Relaxed surfaces of Ba2SrB3O3N3 (Cc)

Miller indices refer to the conventional cell with roughly a = 8.9 Å, b = 12.3 Å, c = 8.0 Å, beta = 126.9°. A slab's termination, or an adsorbate's site, needn't be the most stable one. Unless it was free, the lattice is the bulk crystal's, which may come from another functional.

A (110) slab (12 B, 8 Ba, 12 N, 12 O and 4 Sr atoms), relaxed in r2SCAN with the first 14 atoms held:
48
Lattice="7.6311 0 0 2.9684 7.4691 0 0 0 27.9665" pbc="T T F"
B 3.742 0.259 12.219
O 7.588 2.815 12.328
O 3.07 4.693 12.329
N 5.446 4.004 12.391
Ba 8.004 5.237 13.397
O 3.68 0.126 13.644
Sr 1.841 1.786 13.891
Ba 5.7 1.858 14.076
O 0.012 0.018 14.242
Sr 4.25 5.153 14.472
N 8.928 3.738 15.508
O 3.588 2.922 15.557
O 6.585 4.505 15.559
B 7.598 0.027 15.672
O 5.262 3.752 8.109
Ba 4.815 6.242 8.133
Sr 5.892 1.453 8.445
N 3.802 0.159 9.324
O 1.499 1.046 9.365
B 5.323 3.846 9.52
O 9.037 6.661 9.45
B 2.7 0.749 10.078
B 7.866 7.082 10.129
N 6.392 3.114 10.186
Ba 1.626 3.583 10.207
N 4.298 4.639 10.192
Ba 3.023 7.334 11.411
N 2.668 0.938 11.521
B 6.455 3.314 11.611
B 4.287 4.441 11.634
N 7.882 7.165 11.576
B 2.409 3.248 16.283
B 7.806 4.237 16.252
N 6.48 0.671 16.359
N 4.022 6.833 16.365
Ba 6.744 7.194 16.5
N 2.377 3.048 17.719
N 7.876 4.531 17.68
B 6.465 0.551 17.796
Ba 5.199 3.585 17.766
B 3.976 6.827 17.816
B 8.925 3.773 18.367
O 5.245 0.875 18.485
O 5.139 6.418 18.509
N 10.5 7.403 18.588
Sr 8.533 6.123 19.535
Ba 1.987 1.333 19.649
O 8.9 3.776 19.783

A (110) slab (18 B, 12 Ba, 18 N, 18 O and 6 Sr atoms), relaxed in r2SCAN with the first 30 atoms held:
72
Lattice="7.6311 0 0 2.9684 7.4691 0 0 0 34.1423" pbc="T T F"
Ba 8.004 5.237 13.397
O 3.68 0.126 13.644
Sr 1.841 1.786 13.891
Ba 5.7 1.858 14.076
O 0.012 0.018 14.242
Sr 4.25 5.153 14.472
N 8.928 3.738 15.508
O 3.588 2.922 15.557
O 6.585 4.505 15.559
B 7.598 0.027 15.672
B 2.448 3.366 16.299
B 7.784 4.176 16.269
N 4.097 6.949 16.335
N 6.426 0.543 16.354
Ba 6.84 6.992 16.528
Ba 5.224 3.338 17.639
N 2.498 3.395 17.748
N 7.759 4.377 17.706
B 6.472 0.466 17.796
B 4.035 6.957 17.775
B 8.909 3.822 18.395
O 5.269 0.786 18.505
O 5.124 6.378 18.504
N 7.645 0.098 18.566
Ba 2.571 1.331 19.573
O 8.846 3.689 19.82
Sr 7.008 5.349 20.067
Ba 3.235 5.42 20.252
O 5.178 3.581 20.418
Sr 6.449 1.247 20.648
O 5.269 3.795 8.1
Ba 4.812 6.286 8.133
Sr 5.883 1.489 8.43
N 3.818 0.191 9.315
O 1.525 1.1 9.361
O 9.053 6.693 9.432
B 5.327 3.884 9.511
B 2.721 0.787 10.074
B 7.88 7.102 10.115
N 6.385 3.14 10.179
Ba 1.63 3.631 10.198
N 4.31 4.683 10.185
Ba 3.029 7.385 11.401
N 2.693 0.961 11.517
B 6.448 3.328 11.605
B 4.294 4.493 11.627
N 7.89 7.157 11.565
B 3.757 0.26 12.209
O 7.584 2.802 12.303
O 3.073 4.784 12.305
N 5.445 4.031 12.394
O 8.84 6.392 21.734
N 6.582 7.341 21.677
O 1.266 0.719 21.826
B 5.133 3.589 21.866
B 2.506 0.385 22.463
N 6.227 2.916 22.538
B 7.672 6.78 22.453
N 4.038 4.251 22.561
Ba 8.963 3.356 22.686
N 2.586 0.615 23.897
N 7.645 6.561 23.884
Ba 10.472 7.154 23.947
B 6.206 2.91 23.989
B 4.039 4.117 24.001
B 6.6 7.312 24.563
O 7.371 2.479 24.665
O 2.828 4.428 24.706
N 5.123 3.506 24.776
Sr 3.207 2.192 25.737
Ba 7.266 4.858 25.827
O 6.61 7.316 25.978
